Relaxed structures: amorphous SiO2/HfO2 with an oxide layer of 50% Li and 50% Zr

Each slab has the added oxide between SiO2 below and HfO2 above. Learned potentials melted, quenched and relaxed it. DFT then relaxed only its middle, for up to 12 steps.

A slab (Hf24Li4O106Si24Zr4), relaxed in r2SCAN:
162
Lattice="10.5 0 0 0 10.5 0 0 0 29" pbc="T T F"
O 6.974 1.133 5.487
O 1.548 0.157 5.711
O 4.211 0.313 5.668
O 9.504 0.503 5.677
O 8.792 3.213 5.677
Si 8.408 1.641 6.075
O 10.424 8.464 6.205
Si 5.689 0.572 6.338
O 9.564 5.928 6.325
Si 2.854 0.858 6.383
Si 0.152 10.073 6.37
O 3.076 2.492 6.458
Si 8.686 4.574 6.622
O 7.142 5.053 6.604
O 6.045 9.573 6.832
Si 9.586 7.378 7.102
O 4.683 4.481 7.22
O 8.088 7.968 7.201
O 5.433 1.809 7.374
Si 4.251 2.934 7.52
O 8.391 1.663 7.71
Si 5.97 5.375 7.667
O 5.741 6.997 7.746
Si 6.633 8.383 7.745
O 2.651 0.529 7.993
O 0.504 2.255 8.048
O 0.215 10.229 8.006
O 9.149 4.119 8.116
Si 9.465 2.589 8.512
Si 1.196 0.878 8.627
O 10.138 7.206 8.635
O 3.826 2.789 9.059
O 6.43 4.784 9.103
O 6.766 9.087 9.187
O 9.204 2.035 9.995
Si 0.335 7.24 10.15
O 1.114 0.987 10.257
O 1.87 7.625 10.254
Li 3.137 8.936 10.269
Si 3.489 3.457 10.474
O 1.952 3.886 10.451
Si 6.006 4.682 10.635
O 5.829 0.619 10.73
O 4.361 4.831 10.7
Si 6.184 9.502 10.659
O 0.123 5.723 10.919
O 9.889 8.305 11.009
O 4.872 8.655 10.975
Si 10.303 1.589 11.088
O 6.397 3.207 11.165
Li 4.09 6.957 11.352
Si 0.846 4.404 11.507
O 6.535 5.966 11.461
O 3.972 2.374 11.582
O 7.528 9.388 11.616
Si 5.55 1.891 11.675
O 10.451 3.048 11.821
O 9.767 0.363 12.017
Si 9.092 9.328 11.958
O 1.567 4.562 12.969
Si 6.394 6.115 13.089
O 5.913 1.594 13.201
O 4.771 6.37 13.347
O 9.315 8.911 13.544
O 1.375 1.751 13.735
O 6.992 4.775 13.688
O 7.182 7.401 13.698
Si 1.477 3.327 14.138
O 9.571 6.27 14.151
Li 1.048 6.388 14.181
Si 8.685 7.603 14.343
Zr 8.74 4.289 14.636
O 1.539 9.012 14.592
Si 6.535 1.432 14.687
Zr 0.581 0.195 14.761
O 7.819 2.417 14.899
O 0.127 3.7 14.91
Si 4.202 6.641 14.884
O 2.804 3.548 15.02
O 6.744 10.36 14.984
O 2.622 6.746 15.184
O 4.708 8.127 15.349
O 5.455 2.012 15.802
O 4.886 5.515 15.811
O 8.436 7.945 15.917
O 9.624 0.505 16.051
O 1.909 0.268 16.347
Zr 4.266 3.587 16.312
Zr 2.681 8.754 16.257
Hf 6.451 8.903 16.315
O 8.245 4.876 16.364
Li 7.094 3.335 16.54
O 4.585 9.757 17.223
O 1.033 7.992 17.436
O 6.691 7.127 17.537
O 5.872 4.171 17.635
Hf 8.666 6.41 17.676
O 7.218 10.166 17.697
Hf 8.861 1.02 17.78
O 3.552 2.151 17.832
O 3.345 4.817 17.821
O 0.011 5.418 17.829
O 3.544 7.408 17.817
O 0.036 2.483 17.876
O 7.17 2.132 17.961
Hf 5.48 0.846 18.195
Hf 1.595 1.12 18.199
Hf 5.133 6.064 18.224
Hf 1.815 6.157 18.237
O 10.269 0.054 18.795
O 2.204 9.886 19.008
O 8.395 4.927 19.143
O 9.233 7.621 19.207
Hf 0.344 8.728 19.33
Hf 6.88 3.558 19.441
Hf 10.259 3.838 19.354
Hf 3.493 3.527 19.505
Hf 3.91 8.822 19.462
O 1.666 4.662 19.648
O 5.183 10.228 19.733
O 5.251 2.241 19.816
O 5.158 4.782 19.846
O 5.149 7.314 19.849
O 1.902 2.13 19.896
O 8.787 2.385 19.852
O 1.819 7.369 19.881
O 0.04 3.372 21.529
O 3.532 3.372 21.526
O 7.044 3.37 21.529
O 0.039 8.62 21.522
O 3.536 8.619 21.521
O 7.044 8.619 21.523
O 0.037 0.843 21.724
O 3.535 0.843 21.721
O 7.04 0.842 21.718
O 0.036 6.091 21.722
O 3.538 6.092 21.722
O 7.037 6.09 21.718
Hf 1.786 1.959 22.013
Hf 5.287 1.956 22.005
Hf 8.789 1.96 22.011
Hf 1.786 7.206 22.003
Hf 5.288 7.206 22.006
Hf 8.787 7.208 22.004
Hf 0.036 4.621 23.115
Hf 3.536 4.62 23.113
Hf 7.037 4.622 23.112
Hf 0.037 9.868 23.109
Hf 3.536 9.867 23.108
Hf 7.039 9.871 23.108
O 1.786 0.514 23.539
O 5.288 0.515 23.531
O 8.787 0.517 23.538
O 1.789 3.324 23.489
O 5.284 3.325 23.477
O 8.792 3.326 23.487
O 1.786 5.768 23.536
O 5.288 5.768 23.539
O 8.783 5.769 23.536
O 1.789 8.571 23.478
O 5.288 8.574 23.477
O 8.79 8.574 23.479

A slab (Hf24Li4O106Si24Zr4), relaxed in r2SCAN:
162
Lattice="10.5 0 0 0 10.5 0 0 0 29" pbc="T T F"
O 3.003 5.303 5.496
O 2.218 7.992 5.529
O 0.328 6.162 5.729
O 0.389 10.054 5.766
O 3.948 2.685 6.05
Si 1.937 6.441 6.034
O 3.007 0.001 6.059
O 8.006 0.011 6.187
Si 4.059 4.326 6.342
O 5.602 4.932 6.276
O 9.13 8.247 6.255
Si 1.809 9.397 6.291
O 8.254 5.712 6.494
Si 9.46 9.825 6.55
Si 9.542 6.713 6.607
Si 3.913 1.186 6.768
O 5.473 0.71 6.924
Si 6.841 5.403 7.273
Si 6.946 0.243 7.43
O 2.064 6.485 7.659
O 3.537 4.511 7.822
O 1.465 8.93 7.854
O 9.767 10.467 8.04
O 6.519 6.773 8.097
O 10.076 6.903 8.133
O 3.166 1.264 8.214
O 7.048 4.171 8.329
O 6.835 9.361 8.3
O 7.665 1.368 8.382
Si 1.074 7.456 8.494
Si 9.141 1.09 9.056
O 1.088 4.308 9.097
Si 6.793 7.977 9.155
O 10.055 2.446 9.292
Si 2.705 4.374 9.265
Si 3.66 1.473 9.736
Si 7.346 4.279 9.925
O 3.47 3.096 10.036
O 8.129 7.534 9.979
O 1.552 7.627 10.013
O 8.929 4.547 10.124
O 5.115 1.002 10.231
Si 10.412 3.749 10.164
O 5.557 8.267 10.161
O 8.659 0.525 10.507
O 2.542 0.572 10.481
O 2.76 5.477 10.51
O 6.759 3.003 10.69
O 6.387 5.438 10.655
Si 1.577 6.449 11.144
O 10.43 6.296 11.228
Zr 6.943 1.102 11.271
Si 9.016 7.111 11.288
Li 4.936 3.534 11.472
O 0.506 3.559 11.6
Si 5.318 8.665 11.702
Si 2.593 10.241 11.834
O 9.284 8.565 11.92
O 3.808 9.18 11.974
O 1.242 9.427 12.017
Si 6.51 5.966 12.206
O 6.304 9.833 12.266
O 8.081 6.33 12.375
O 5.594 7.276 12.524
O 2.038 6.721 12.679
O 7.857 2.081 12.94
Si 10.404 9.197 12.852
O 2.623 0.884 12.996
O 4.95 2.237 13.15
Li 1.084 2.893 13.13
O 6.064 4.783 13.204
O 9.843 0.071 13.415
Si 3.704 1.59 13.965
O 0.216 8.143 14.05
Li 5.893 10.117 14.074
Si 1.448 7.074 14.168
Hf 6.59 3.157 14.252
Hf 8.977 1.358 14.504
O 2.837 2.658 14.826
O 0.814 5.709 14.829
O 4.269 0.358 14.922
O 6.991 1.046 14.927
O 0.101 2.48 14.85
O 2.583 7.818 15.069
O 8.3 3.702 15.211
O 8.542 6.684 15.738
O 5.48 2.835 15.939
Zr 9.71 5.114 15.87
O 6.005 9.237 15.924
O 1.696 0.15 16.051
Li 3.896 3.747 16.108
Hf 7.815 8.491 16.063
O 8.945 10.176 16.05
Hf 3.133 9.399 16.167
Hf 1.395 2.089 16.271
Hf 5.744 0.914 16.471
O 0.345 3.894 17.297
O 2.808 3.012 17.478
O 4.111 0.364 17.625
O 0.259 6.362 17.559
O 3.775 5.451 17.676
O 6.399 6.224 17.724
O 7.204 1.167 17.847
O 10.475 1.467 17.777
O 2.908 8.601 17.986
O 7.987 8.667 18.006
Hf 9.128 0.015 18.104
Hf 1.832 5.126 18.16
Si 5.205 5.379 18.431
O 5.429 3.779 18.85
O 10.45 9.32 18.873
O 8.546 3.703 19.129
Hf 10.465 7.423 19.235
Hf 3.415 2.424 19.31
Zr 10.283 2.829 19.273
Hf 6.851 7.506 19.29
Zr 3.773 9.727 19.312
Hf 6.985 2.471 19.364
O 5.556 8.994 19.448
O 1.697 3.698 19.634
O 2.251 0.905 19.733
O 8.802 1.198 19.818
O 5.267 6.209 19.847
O 1.623 6.366 19.757
O 8.706 6.671 19.806
O 5.153 1.325 19.851
O 0.023 7.655 21.443
O 3.517 7.654 21.445
O 7.02 7.658 21.445
O 0.014 2.409 21.459
O 3.516 2.407 21.462
O 7.013 2.407 21.458
O 0.018 5.127 21.643
O 3.52 5.125 21.645
O 7.018 5.128 21.637
O 0.019 10.381 21.647
O 3.518 10.38 21.649
O 7.017 10.381 21.653
Hf 1.768 0.996 21.941
Hf 5.267 0.997 21.945
Hf 8.769 0.997 21.942
Hf 1.77 6.242 21.925
Hf 5.268 6.244 21.924
Hf 8.769 6.245 21.923
Hf 0.016 3.661 23.041
Hf 3.519 3.66 23.044
Hf 7.018 3.663 23.039
Hf 0.02 8.904 23.031
Hf 3.518 8.903 23.033
Hf 7.019 8.905 23.035
O 1.764 2.362 23.416
O 5.269 2.365 23.419
O 8.766 2.367 23.415
O 1.768 7.606 23.401
O 5.272 7.612 23.396
O 8.771 7.612 23.396
O 1.768 4.805 23.459
O 5.269 4.809 23.459
O 8.765 4.811 23.457
O 1.768 10.048 23.463
O 5.265 10.052 23.468
O 8.771 10.053 23.463

A slab (Hf24Li4O106Si24Zr4), relaxed in r2SCAN:
162
Lattice="10.5 0 0 0 10.5 0 0 0 28" pbc="T T F"
O 7.656 1.917 5.231
O 2.867 2.865 5.196
O 5.545 3.432 5.162
O 0.218 3.483 5.157
O 0.972 0.906 5.294
O 0.403 8.743 5.351
O 8.999 10.304 5.351
O 10.279 6.094 5.468
O 8.203 4.44 5.567
Si 1.363 2.436 5.684
Si 7.058 3.302 5.779
Si 9.795 4.607 5.918
O 2.228 7.192 5.88
Si 0.024 10.211 5.872
Si 4.264 2.882 6.042
Si 7.805 0.562 6.096
Si 0.621 7.326 6.091
O 6.435 10.212 6.092
O 4.045 9.175 6.341
O 4.459 1.349 6.57
Si 3.308 7.849 6.889
Si 5.028 10.358 6.874
O 4.31 6.599 7.179
O 1.403 2.57 7.306
O 6.815 3.069 7.35
O 4.238 3.925 7.299
O 10.083 4.404 7.529
O 0.079 10.281 7.51
O 8.265 0.832 7.641
O 2.075 5.135 7.711
O 0.199 7.421 7.676
Si 3.682 5.298 7.933
Si 1.043 3.939 8.106
O 2.537 8.238 8.278
O 5.268 10.115 8.453
Si 9.358 0.05 8.562
Si 6.98 3.721 8.833
O 6.757 5.334 8.879
Si 1.137 7.803 8.95
O 8.669 9.223 9.164
O 5.647 7.688 9.382
O 8.408 3.268 9.452
O 4.173 5.496 9.468
O 0.608 3.603 9.639
O 10.157 0.837 9.709
O 5.781 3.138 9.753
Si 5.405 9.216 9.837
Si 5.683 6.123 9.861
O 1.275 6.458 9.868
O 0.707 8.935 10.039
Si 9.664 3.552 10.438
Si 8.258 9.016 10.725
O 6.74 9.564 10.799
Si 0.218 10.282 10.818
O 4.174 9.365 10.884
O 9.357 5.024 11.095
O 4.543 1.501 11.228
O 8.612 7.518 11.163
Si 5.405 2.841 11.285
O 6.016 5.995 11.409
Si 1.703 6.114 11.367
O 9.287 9.971 11.622
O 1.406 0.378 11.69
O 9.699 2.493 11.655
O 1.936 4.552 11.74
Si 9.329 6.341 12.006
O 2.868 7.005 12.011
Hf 3.408 0.248 12.092
O 6.778 2.763 12.123
O 4.468 3.906 12.1
O 0.434 6.643 12.364
Li 4.727 6.851 12.485
Li 0.768 1.941 12.595
Li 7.021 4.851 12.614
Si 3.019 3.937 12.815
Hf 8.268 1.764 13.034
O 2.595 2.408 13.233
O 8.553 6.13 13.393
O 3.962 0.228 13.942
Zr 2.086 7.402 13.916
O 10.076 1.184 14.057
O 8.575 3.323 14.086
O 3.05 4.931 14.095
O 1.342 9.128 14.137
O 7.129 0.671 14.364
O 4.024 7.53 14.387
O 9.142 8.851 14.431
O 6.42 6.956 15.059
Zr 8.375 7.253 15.089
Hf 3.066 1.557 15.222
Hf -0.001 10.1 15.333
Hf 9.935 2.79 15.426
O 1.339 3.343 15.527
O 1.477 6.532 15.598
Si 4.965 7.23 15.661
Hf 6.284 10.451 15.935
O 1.661 0.557 15.976
Hf 2.633 4.735 16.148
O 4.523 0.762 16.459
O 3.81 3.089 16.502
O 9.39 6.223 16.503
O 4.955 8.624 16.55
O 9.549 1.211 16.633
O 4.465 5.948 16.582
O 7.518 9.086 16.748
O 8.766 3.634 16.772
O 10.14 8.846 17.006
Hf 0.729 7.048 17.441
O 6.76 1.306 17.454
O 1.612 5.28 17.807
O 2.142 8.381 17.795
Zr 4.923 2.056 18.108
Hf 8.539 5.192 18.111
Hf 8.541 2.04 18.183
O 7.086 6.604 18.206
Hf 8.641 8.814 18.319
Zr 3.878 8.918 18.295
O 6.862 3.93 18.383
Hf 5.453 5.465 18.53
O 9.641 7.043 18.913
O 8.958 0.157 18.975
O 4.216 0.321 18.968
O 4.269 3.787 18.965
O 4.371 7.143 19.034
O 9.583 3.658 19.052
Li 1.101 4.292 19.248
O 0.408 1.928 20.635
O 5.657 1.927 20.633
O 0.41 5.429 20.636
O 5.66 5.429 20.635
O 0.409 8.927 20.634
O 5.659 8.927 20.635
O 3.13 1.926 20.829
O 8.381 1.925 20.828
O 3.13 5.424 20.83
O 8.381 5.425 20.83
O 3.131 8.923 20.83
O 8.38 8.925 20.83
Hf 4.244 0.175 21.117
Hf 9.494 0.175 21.117
Hf 4.244 3.674 21.118
Hf 9.496 3.674 21.118
Hf 4.245 7.174 21.119
Hf 9.495 7.176 21.118
Hf 1.659 1.923 22.218
Hf 6.908 1.923 22.218
Hf 1.659 5.423 22.221
Hf 6.909 5.423 22.22
Hf 1.659 8.922 22.22
Hf 6.909 8.923 22.218
O 0.363 0.177 22.592
O 2.804 0.173 22.641
O 5.612 0.178 22.591
O 8.054 0.173 22.641
O 0.362 3.677 22.592
O 2.805 3.673 22.644
O 5.613 3.677 22.59
O 8.055 3.673 22.643
O 0.362 7.179 22.594
O 2.804 7.171 22.643
O 5.612 7.177 22.594
O 8.053 7.173 22.642

A slab (Hf24Li4O106Si24Zr4), relaxed in r2SCAN:
162
Lattice="10.5 0 0 0 10.5 0 0 0 28" pbc="T T F"
O 1.528 5.65 5.227
O 10.086 7.745 5.326
O 2.357 2.89 5.428
O 7.409 8.107 5.414
O 4.692 8.739 5.367
O 2.846 0.21 5.475
O 0.362 1.265 5.502
O 2.122 8.178 5.846
O 3.949 4.829 5.851
Si 0.961 7.053 5.908
O 8.904 10.155 5.895
Si 1.901 1.433 5.99
Si 2.369 4.428 5.981
Si 8.849 8.543 6.047
O 8.444 2.309 6.127
O 6.804 4.389 6.14
Si 3.306 9.261 6.074
Si 5.981 8.136 6.178
Si 9.491 1.085 6.347
Si 5.364 5.053 6.621
O 5.612 6.641 6.661
Si 8.04 3.655 6.951
O 9.398 4.539 7.202
O 1.598 4.3 7.437
O 0.579 6.617 7.425
O 6.166 9.104 7.485
O 1.927 1.31 7.623
O 8.875 8.168 7.621
O 3.611 9.394 7.673
O 9.86 1.13 7.934
Si 0.256 5.11 7.94
O 5.057 4.369 8.052
O 7.438 3.297 8.428
Si 4.966 9.235 8.564
Si 0.757 1.27 8.739
Si 6.104 3.902 9.196
Si 8.933 8.407 9.201
O 5.13 0.065 9.484
O 0.125 5.216 9.536
O 8.374 9.873 9.533
O 4.918 7.953 9.556
O 1.194 10.469 9.666
O 0.648 2.46 9.81
O 10.415 8.264 9.776
O 8.062 7.268 9.951
O 6.469 5.209 10.08
O 5.207 3.035 10.218
O 2.409 7.965 10.184
Si 1.159 9.03 10.44
O 7.793 1.774 10.643
Si 8.017 0.26 10.836
Si 3.885 7.97 10.812
Si 7.529 6.086 10.885
Si 10.324 5.281 11.126
Si 5.222 10.445 11.101
Si 1.186 2.645 11.334
O 2.788 2.703 11.271
O 8.702 5.015 11.288
O 6.701 9.928 11.466
Si 4.378 2.728 11.561
O 4.055 9.419 11.559
Li 8.133 3.151 11.712
O 0.576 4.044 11.85
O 0.146 6.606 11.931
O 4.811 1.212 11.963
O 4.378 6.968 11.961
O 1.216 9.205 12.048
O 9.077 10.356 12.058
O 6.956 6.724 12.263
O 0.652 1.513 12.371
Li 7.674 8.952 12.839
O 4.717 3.442 12.948
Si 9.748 0.994 13.045
Li 2.822 10.087 12.988
Si 5.593 7.116 13.101
O 8.708 2.247 13.226
Zr 0.98 7.648 13.448
O 5.997 8.564 13.761
O 1.899 6.005 14.196
O 5.091 6.188 14.282
O 2.754 8.535 14.263
O 9.792 0.451 14.554
O 3.368 0.644 14.554
Zr 4.683 2.273 14.613
O 10.145 8.27 14.694
O 6.406 0.854 14.757
Li 0.957 4.471 14.91
Zr 8.178 2.176 15.201
Hf 3.411 6.748 15.263
O 6.436 3.368 15.385
O 3.426 3.544 15.509
O 9.643 3.559 15.534
Zr 6.113 9.546 15.621
Hf 2.923 9.753 15.979
O 7.808 8.779 16.146
O 4.493 8.368 16.237
Hf 9.708 9.456 16.205
O 1.984 7.616 16.531
O 8.529 0.745 16.679
O 4.595 0.344 16.758
O 1.128 10.4 16.784
O 8.088 5.718 16.943
O 4.498 5.764 16.901
O 1.169 5.014 17.004
Hf 6.348 4.549 17.092
Hf 3.052 4.161 17.387
Hf 9.718 4.311 17.388
O 7.825 3.23 17.671
O 9.916 8.052 17.816
O 4.972 3.262 17.907
O 2.566 2.414 18.047
O 10.218 2.616 18.332
Hf 1.317 6.944 18.309
Hf 8.138 7.083 18.433
O 6.412 8.112 18.447
Hf 1.122 1.084 18.493
Hf 4.538 1.366 18.477
Hf 8.307 1.474 18.532
Hf 4.661 7.141 18.548
O 2.938 8.041 18.805
O 6.438 0.691 18.904
O 6.368 5.571 18.927
O 2.921 0.216 19.029
O 9.839 0.166 19.002
O 2.898 5.501 18.956
O 9.873 5.685 18.951
O 1.154 1.503 20.61
O 4.655 1.502 20.613
O 8.157 1.504 20.612
O 1.157 6.751 20.61
O 4.656 6.752 20.607
O 8.155 6.754 20.61
O 1.16 4.226 20.806
O 4.658 4.225 20.807
O 8.158 4.227 20.805
O 1.162 9.477 20.808
O 4.658 9.475 20.808
O 8.158 9.477 20.806
Hf 2.911 0.09 21.097
Hf 6.408 0.091 21.097
Hf 9.91 0.09 21.095
Hf 2.909 5.34 21.094
Hf 6.408 5.341 21.093
Hf 9.909 5.34 21.092
Hf 1.159 2.754 22.195
Hf 4.658 2.755 22.197
Hf 8.159 2.755 22.195
Hf 1.159 8.004 22.194
Hf 4.658 8.003 22.194
Hf 8.157 8.005 22.194
O 2.906 1.462 22.567
O 6.408 1.462 22.567
O 9.909 1.458 22.567
O 2.909 3.903 22.624
O 6.409 3.902 22.621
O 9.909 3.9 22.618
O 2.91 6.712 22.564
O 6.406 6.711 22.564
O 9.907 6.708 22.564
O 9.909 9.148 22.618
O 2.909 9.152 22.626
O 6.408 9.152 22.622

A slab (Hf24Li4O106Si24Zr4), relaxed in r2SCAN:
162
Lattice="10.5 0 0 0 10.5 0 0 0 28" pbc="T T F"
O 2.196 9.582 5.129
O 3.457 1.497 5.268
O 4.907 9.695 5.287
O 2.229 6.995 5.414
O 3.56 4.339 5.511
O 10.252 8.343 5.644
Si 3.481 10.419 5.699
Si 1.383 8.343 5.848
O 7.583 8.795 5.899
Si 3.714 2.834 6.198
Si 2.72 5.62 6.178
O 10.402 2.577 6.409
Si 6.082 9.27 6.364
O 9.355 0.16 6.484
O 1.267 4.969 6.498
Si 9.071 9.065 6.555
O 5.261 2.635 6.718
O 6.335 0.138 7.179
Si 0.986 3.529 7.172
O 5.471 8.047 7.228
Si 9.438 1.567 7.265
O 2.467 2.821 7.295
O 3.37 10.364 7.339
O 7.912 2.169 7.417
O 3.667 6.087 7.424
Si 6.341 1.71 7.534
O 1.453 8.596 7.454
O 9.073 8.654 8.143
Si 4.519 7.212 8.236
Si 2.511 9.425 8.357
O 0.241 3.894 8.546
O 10.253 1.353 8.659
O 9.43 6.233 8.884
O 3.45 8.221 8.947
O 6.094 1.99 9.117
O 5.388 6.244 9.197
Si 9.48 4.684 9.365
Si 9.02 7.685 9.405
O 1.788 10.29 9.472
O 7.746 4.686 9.558
Si 0.653 0.864 9.899
O 7.503 7.436 9.88
Si 6.775 5.991 9.983
O 3.797 2.11 10.185
O 1.288 2.2 10.491
Si 5.369 1.934 10.575
O 9.947 8.167 10.632
O 9.873 4.143 10.838
O 10.361 0.223 11.124
O 5.65 0.392 11.077
Si 2.661 2.536 11.23
O 8.054 9.743 11.389
O 2.608 4.139 11.537
O 6.393 5.803 11.547
Si 9.619 9.393 11.678
O 5.664 2.942 11.779
Li 7.06 4.048 11.842
Si 6.618 10.052 12.021
O 8.469 2.269 12.281
Si 9.563 3.508 12.276
O 5.909 8.665 12.404
O 2.827 1.573 12.548
O 3.536 6.463 12.474
Si 2.592 5.198 12.756
Zr 5.4 6.879 12.947
O 0.308 2.919 13.103
O 8.757 4.687 13.055
O 10.045 9.128 13.183
O 6.941 0.37 13.436
O 1.149 5.529 13.439
Si 7.829 1.72 13.692
O 3.183 4.289 14.022
Li 0.243 7.466 13.976
Li 10.446 0.262 14.061
Si 3.187 1.15 14.055
O 6.079 5.426 14.283
O 3.213 10.032 14.279
O 7.006 2.96 14.353
O 4.644 1.694 14.476
Zr 5.022 3.628 14.538
Zr 0.975 3.894 14.7
O 8.93 1.227 14.795
O 4.958 7.886 14.837
Zr 8.096 5.012 14.913
O 2.047 1.883 15.003
O 9.095 6.714 15.038
O 2.232 7.732 15.116
Si 3.535 8.665 15.092
Li 7.408 9.968 15.212
O 9.6 3.764 15.647
O 4.5 3.609 16.528
O 7.172 0.77 16.701
O 1.456 3.82 16.684
O 7.306 6.022 16.739
O 7.375 8.592 16.706
O 3.798 8.886 16.727
Hf 8.923 1.977 16.819
O 0.429 6.147 16.838
O 0.307 1.125 16.912
O 7.294 3.346 16.909
O 3.848 6.26 16.906
O 0.276 8.689 16.892
O 3.9 1.03 17.019
Hf 5.638 7.251 17.04
Hf 9.173 7.293 17.01
Hf 2.115 1.948 17.17
Hf 2.039 7.297 17.162
Hf 5.661 1.986 17.328
Hf 0.44 4.69 18.317
Hf 3.896 4.732 18.327
Hf 7.34 9.853 18.336
O 8.967 0.577 18.436
Hf 7.419 4.699 18.395
Hf 0.233 10.023 18.367
Hf 3.83 9.996 18.437
O 9.136 5.824 18.498
O 2.047 0.49 18.635
O 9.304 3.264 18.605
O 5.661 5.797 18.567
O 2.143 5.777 18.675
O 5.583 8.468 18.69
O 5.651 0.517 18.75
O 2.315 3.189 18.83
O 2.209 8.5 18.8
O 9.054 8.547 18.801
O 5.604 3.263 18.875
O 0.401 4.388 20.476
O 3.9 4.386 20.478
O 7.403 4.388 20.477
O 0.401 9.636 20.459
O 3.898 9.635 20.458
O 7.4 9.636 20.46
O 0.403 1.865 20.667
O 3.905 1.862 20.667
O 7.404 1.864 20.669
O 0.401 7.109 20.659
O 3.902 7.11 20.661
O 7.402 7.109 20.66
Hf 2.152 8.227 20.943
Hf 5.653 8.226 20.943
Hf 9.153 8.225 20.943
Hf 2.154 2.979 20.963
Hf 5.653 2.978 20.964
Hf 9.153 2.98 20.963
Hf 0.403 0.39 22.046
Hf 3.903 0.388 22.046
Hf 7.404 0.39 22.047
Hf 0.402 5.646 22.056
Hf 3.902 5.647 22.057
Hf 7.402 5.646 22.057
O 2.15 4.354 22.432
O 5.652 4.355 22.431
O 9.151 4.354 22.432
O 2.153 9.601 22.411
O 5.651 9.601 22.41
O 9.155 9.599 22.411
O 2.154 1.54 22.483
O 5.655 1.539 22.485
O 9.153 1.538 22.485
O 2.151 6.796 22.476
O 5.652 6.796 22.478
O 9.152 6.795 22.478

A slab (Hf24Li4O106Si24Zr4), relaxed in r2SCAN:
162
Lattice="10.5 0 0 0 10.5 0 0 0 29" pbc="T T F"
O 2.8 1.732 5.484
O 3.78 4.45 5.577
O 2.109 9.531 5.717
O 5.702 6.305 5.832
O 2.849 6.98 5.909
Si 4.111 5.93 6.228
Si 3.501 2.99 6.267
O 8.087 7.658 6.303
Si 2.239 0.499 6.415
O 0.204 7.961 6.615
Si 1.842 8.138 6.558
O 8.111 5.045 6.705
Si 7.133 6.383 6.705
O 0.777 1.049 6.842
O 4.866 2.257 6.757
O 9.102 10.183 6.82
O 8.94 2.442 7.13
Si 9.228 8.556 7.072
Si 9.775 1.052 7.429
O 2.535 3.349 7.531
O 3.264 0.193 7.696
Si 8.142 3.76 7.73
O 4.159 5.885 7.852
O 6.579 3.515 8.008
O 2.259 8.384 8.127
Si 5.511 2.351 8.231
O 6.653 6.576 8.247
O 4.837 8.443 8.261
Si 3.508 9.333 8.59
Si 5.133 6.892 8.695
O 8.918 8.432 8.663
O 6.283 1.079 8.877
O 9.939 0.973 9.049
Si 2.794 3.078 9.1
O 8.663 4.085 9.241
O 4.367 2.756 9.3
O 1.833 1.885 9.547
O 3.614 9.732 10.132
Si 0.461 1.386 10.221
O 2.413 4.272 10.164
Si 8.538 8.669 10.24
O 4.92 6.66 10.282
Si 6.861 0.867 10.381
O 7.198 7.793 10.522
O 7.931 10.212 10.461
Si 8.716 3.365 10.694
O 7.435 2.334 10.836
O 10.085 2.548 10.976
O 0.944 0.133 11.085
Li 0.673 7.411 11.144
O 9.697 8.316 11.203
O 5.536 0.685 11.351
Si 5.948 7.331 11.379
Si 4.407 9.993 11.529
Li 5.393 2.953 11.688
Si 2.454 4.401 11.815
O 8.542 4.573 11.756
O 5.203 8.656 11.981
O 1.959 5.956 12.178
O 3.996 4.152 12.275
O 6.433 6.193 12.435
O 1.751 8.484 12.401
O 3.256 0.033 12.541
Si 1.622 10.131 12.481
O 1.564 3.31 12.602
Si 7.442 4.981 12.87
O 6.535 3.665 13.168
Si 2.234 7.164 13.279
O 0.74 0.326 13.608
O 3.767 7.237 13.783
Li 9.26 0.135 14.096
O 9.129 2.118 14.12
Hf 0.598 2.481 14.175
Zr 4.476 4.16 14.292
O 8.126 5.312 14.305
O 1.327 7.193 14.615
O 7.103 0.4 14.724
Hf 7.228 2.327 14.794
O 5.059 2.383 14.812
O 2.852 4.827 15.042
Li 4.799 0.579 15.107
O 0.227 4.128 15.137
O 7.134 7.566 15.209
O 5.786 5.226 15.482
Si 7.248 6.016 15.489
O 1.847 1.8 15.62
O 9.298 9.468 15.629
O 2.356 9.614 15.637
Zr 3.832 8.007 15.685
O 5.171 9.397 15.771
Zr 1.2 5.476 16.097
Zr 7.267 9.383 16.08
O 10.022 6.823 16.205
Hf 0.468 8.614 16.224
Si 2.153 0.521 16.53
O 7.237 2.79 16.692
O 2.287 7.324 17.026
O 7.593 5.669 17.065
O 4.84 7.067 17.184
O 0.818 0.034 17.371
O 3.446 0.652 17.493
O 7.045 0.23 17.733
O 3.53 4.932 17.704
Hf 5.571 5.247 17.774
O 0.135 5.068 17.853
Hf 9.164 6.693 18.048
O 7.694 8.197 18.07
O 10.393 8.295 18.257
Hf 7.02 2.157 18.532
O 5.425 3.413 18.776
Hf 3.453 7.186 18.805
O 8.75 2.864 19.171
O 5.025 8.766 19.208
O 2.363 8.807 19.253
Hf 0.386 9.927 19.32
Hf 3.73 10.341 19.32
O 1.649 3.213 19.37
Hf 6.983 9.53 19.357
Hf 10.315 4.024 19.479
Hf 3.354 4.081 19.473
O 5.113 5.955 19.608
O 8.955 0.017 19.741
O 5.629 0.759 19.796
O 9.136 5.796 19.827
O 2.278 5.856 19.838
O 1.929 0.661 19.9
O 0.225 4.605 21.468
O 3.726 4.604 21.464
O 7.226 4.603 21.466
O 0.225 9.855 21.464
O 3.726 9.853 21.465
O 7.225 9.854 21.466
O 0.226 1.881 21.662
O 3.726 1.88 21.66
O 7.226 1.881 21.662
O 0.227 7.133 21.658
O 3.726 7.131 21.662
O 7.227 7.13 21.662
Hf 1.975 0.768 21.947
Hf 5.476 0.768 21.949
Hf 8.975 0.769 21.949
Hf 1.975 6.019 21.95
Hf 5.476 6.018 21.95
Hf 8.976 6.018 21.949
Hf 3.726 3.354 23.048
Hf 0.226 8.603 23.048
Hf 3.726 8.604 23.049
Hf 7.228 8.603 23.049
Hf 0.226 3.354 23.05
Hf 7.226 3.355 23.05
O 1.979 4.649 23.422
O 5.472 4.649 23.423
O 8.973 4.65 23.424
O 1.974 9.899 23.42
O 5.475 9.898 23.422
O 8.975 9.898 23.422
O 1.975 2.208 23.472
O 5.476 2.208 23.474
O 8.976 2.209 23.474
O 1.975 7.458 23.474
O 5.477 7.458 23.474
O 8.979 7.457 23.474
